Relaxed crystal structures

NaHS (P21/m), relaxed in r2SCAN:
{"group": "P2_1/m", "cell": {"a": 3.913, "b": 4.446, "c": 5.94, "beta": 99.81}, "sites": [["Na", "2e", 0.2389, 0.25, 0.2675], ["H", "2e", 0.5478, 0.25, 0.8962], ["S", "2e", 0.2437, 0.25, 0.751]]}

NaHSe (P21/m), relaxed in r2SCAN:
{"group": "P2_1/m", "cell": {"a": 4.098, "b": 4.645, "c": 6.195, "beta": 100.42}, "sites": [["Na", "2e", 0.2499, 0.25, 0.2598], ["H", "2e", 0.5521, 0.25, 0.8987], ["Se", "2e", 0.2343, 0.25, 0.744]]}

Na2Te (Fm-3m), relaxed in r2SCAN:
{"group": "Fm-3m", "cell": {"a": 7.279}, "sites": [["Na", "8c", 0.25, 0.25, 0.25], ["Te", "4a", 0, 0, 0]]}

NaHTe (P21/m), relaxed in r2SCAN:
{"group": "P2_1/m", "cell": {"a": 4.467, "b": 4.942, "c": 6.683, "beta": 101.26}, "sites": [["Na", "2e", 0.262, 0.25, 0.2493], ["H", "2e", 0.543, 0.25, 0.9107], ["Te", "2e", 0.2213, 0.25, 0.7345]]}

NaHSe (R3m), relaxed in r2SCAN:
{"group": "R3m", "cell": {"a": 4.632, "c": 9.372}, "sites": [["Na", "3a", 0, 0, 0.519], ["H", "3a", 0, 0, 0.167], ["Se", "3a", 0, 0, 0.01]]}

NaHSe (Pmn21), relaxed in r2SCAN:
{"group": "Pmn2_1", "cell": {"a": 4.838, "b": 3.978, "c": 6.069}, "sites": [["Na", "2a", 0, 0.2266, 0.51], ["H", "2a", 0, 0.5779, 0.1128], ["Se", "2a", 0, 0.2441, 0.0078]]}

NaHSe (Pmc21), relaxed in r2SCAN:
{"group": "Pmc2_1", "cell": {"a": 4.142, "b": 4.3, "c": 6.595}, "sites": [["Na", "2b", 0.5, 0.7401, 0.167], ["H", "2a", 0, 0.3695, 0.2143], ["Se", "2a", 0, 0.2011, 0.0181]]}

NaHSe (Pmn21), relaxed in PBEsol:
{"group": "Pmn2_1", "cell": {"a": 4.897, "b": 3.846, "c": 6.02}, "sites": [["Na", "2a", 0, 0.2252, 0.51], ["H", "2a", 0, 0.6028, 0.1074], ["Se", "2a", 0, 0.2459, 0.0083]]}

NaHSe (P63mc), relaxed in r2SCAN:
{"group": "P6_3mc", "cell": {"a": 4.947, "c": 8.428}, "sites": [["Na", "2b", "1/3", "2/3", 0.255], ["H", "2a", 0, 0, 0.0622], ["Se", "2a", 0, 0, 0.2364]]}

Na2Se (Fm-3m), relaxed in r2SCAN:
{"group": "Fm-3m", "cell": {"a": 6.781}, "sites": [["Na", "8c", 0.25, 0.25, 0.25], ["Se", "4a", 0, 0, 0]]}
